Relaxed surfaces of FeSb8F64B7 (Pm)

Miller indices refer to the conventional cell with roughly a = 11.4 Å, b = 13.1 Å, c = 7.3 Å, beta = 113.0°. A slab's termination, or an adsorbate's site, needn't be the most stable one. Unless it was free, the lattice is the bulk crystal's, which may come from another functional.

A (001) slab (14 B, 128 F, 2 Fe and 16 Sb atoms, net moment 10 μB), relaxed in r2SCAN+rVV10 with the first 57 atoms held:
160
Lattice="11.4519 0 0 0 13.0844 0 0 0 27.3397" pbc="T T F"
F 5.794 1.155 11.735
F 5.794 11.93 11.735
F 5.746 5.386 11.776
F 11.439 5.386 11.761
F 5.746 7.699 11.776
F 11.439 7.698 11.761
F 0.023 1.484 11.927
F 0.023 11.6 11.927
Fe 10.523 0 12.035
F 8.755 1.383 11.981
F 2.864 5.127 11.977
F 2.864 7.957 11.977
F 8.755 11.701 11.981
F 2.904 1.431 12.113
F 8.57 5.122 12.051
F 8.57 7.962 12.051
F 2.904 11.653 12.113
Sb 2.872 3.283 12.235
Sb 8.637 3.275 12.225
Sb 2.872 9.801 12.235
Sb 8.637 9.809 12.225
F 7.142 3.137 13.282
F 4.369 3.337 13.315
F 4.369 9.747 13.315
F 7.142 9.947 13.282
F 10.071 3.301 13.372
F 1.43 3.354 13.38
F 1.43 9.73 13.38
F 10.071 9.784 13.372
F 4.409 0 14.041
F 10.009 0 13.96
F 1.394 0 14.073
F 7.313 0 14.106
F 1.396 6.542 14.071
F 4.344 6.542 14.057
F 7.106 6.542 14.062
F 10.07 6.542 14.052
Sb 2.915 0 15.119
Sb 2.875 6.542 15.171
Sb 8.592 6.542 15.154
F 2.919 1.848 15.324
F 8.582 4.693 15.346
F 8.582 8.392 15.346
F 2.919 11.237 15.324
Sb 8.653 0 15.402
F 8.654 1.872 15.373
F 2.887 4.696 15.39
F 2.887 8.388 15.39
F 8.654 11.213 15.373
F 5.791 2.137 15.608
F 0.07 2.16 15.574
F 0.07 10.925 15.574
F 5.791 10.948 15.608
F 5.73 4.449 15.65
F 0.02 4.465 15.676
F 0.02 8.62 15.676
F 5.73 8.636 15.65
F 7.142 0 7.12
F 1.294 0 7.195
F 4.236 0 7.191
F 1.45 6.542 7.181
F 4.255 6.542 7.205
F 7.163 6.542 7.195
F 9.986 6.542 7.185
F 10.007 0 7.461
Sb 5.716 0 8.283
Sb 5.712 6.542 8.331
Sb 11.447 6.542 8.31
F 5.736 1.839 8.544
F 5.736 11.246 8.544
Sb 0.048 0 8.582
F 5.718 4.702 8.576
F 11.439 4.706 8.56
F 5.718 8.382 8.576
F 11.439 8.379 8.56
F 11.419 1.877 8.718
F 2.902 2.184 8.748
F 2.902 10.9 8.748
F 11.419 11.207 8.718
F 8.594 2.178 8.771
F 8.594 10.907 8.771
F 2.856 4.485 8.882
F 8.564 4.485 8.864
F 2.856 8.6 8.882
F 8.564 8.599 8.864
B 8.612 3.3 9.438
B 8.612 9.784 9.438
B 2.858 3.29 9.45
B 2.858 9.795 9.45
F 1.35 0 9.943
F 6.878 0 10.024
F 4.635 0 10.072
F 10.13 0 10.118
F 1.109 6.542 10.074
F 4.611 6.542 10.095
F 6.852 6.542 10.078
F 10.319 6.542 10.072
F 1.756 3.234 10.518
F 3.999 3.256 10.529
F 9.734 3.305 10.509
F 3.999 9.828 10.529
F 9.734 9.779 10.509
F 1.756 9.85 10.518
F 7.492 3.231 10.553
F 7.492 9.853 10.553
B 5.769 0 11.072
B 5.738 6.542 11.121
B 11.443 6.542 11.103
B 5.473 3.275 16.13
B 5.473 9.81 16.13
B 0.052 3.282 16.263
B 0.052 9.802 16.263
F 4.068 0 16.845
F 7.259 0 16.846
F 1.826 0 16.892
F 9.833 0 16.859
F 1.815 6.542 16.938
F 4.056 6.542 16.883
F 7.518 6.542 16.931
F 9.751 6.542 16.888
F 4.756 3.22 17.317
F 10.402 3.23 17.348
F 1.198 3.257 17.303
F 1.198 9.828 17.303
F 4.756 9.864 17.317
F 10.402 9.854 17.348
F 7.215 3.212 17.711
F 7.215 9.872 17.711
B 2.94 0 17.914
B 2.961 6.542 17.96
B 8.677 6.542 17.951
F 2.981 1.151 18.564
F 2.982 5.39 18.607
F 8.682 5.395 18.616
F 2.982 7.695 18.607
F 8.682 7.69 18.616
F 2.981 11.934 18.564
Fe 7.695 0 18.737
F 0.101 5.133 18.773
F 0.101 7.951 18.773
F 0.103 1.45 18.917
F 0.103 11.635 18.917
F 6.039 1.322 19.026
F 5.862 5.103 18.973
F 5.862 7.981 18.973
F 6.039 11.762 19.026
Sb 0.106 3.297 19.06
Sb 0.106 9.787 19.06
F 8.632 1.416 19.197
Sb 6.063 3.271 19.19
Sb 6.063 9.813 19.19
F 8.632 11.669 19.197
F 4.428 3.093 20.022
F 4.428 9.991 20.022
F 1.592 3.336 20.156
F 1.592 9.749 20.156
F 10.172 3.386 20.277
F 10.172 9.698 20.277
F 7.17 3.288 20.659
F 7.17 9.796 20.659
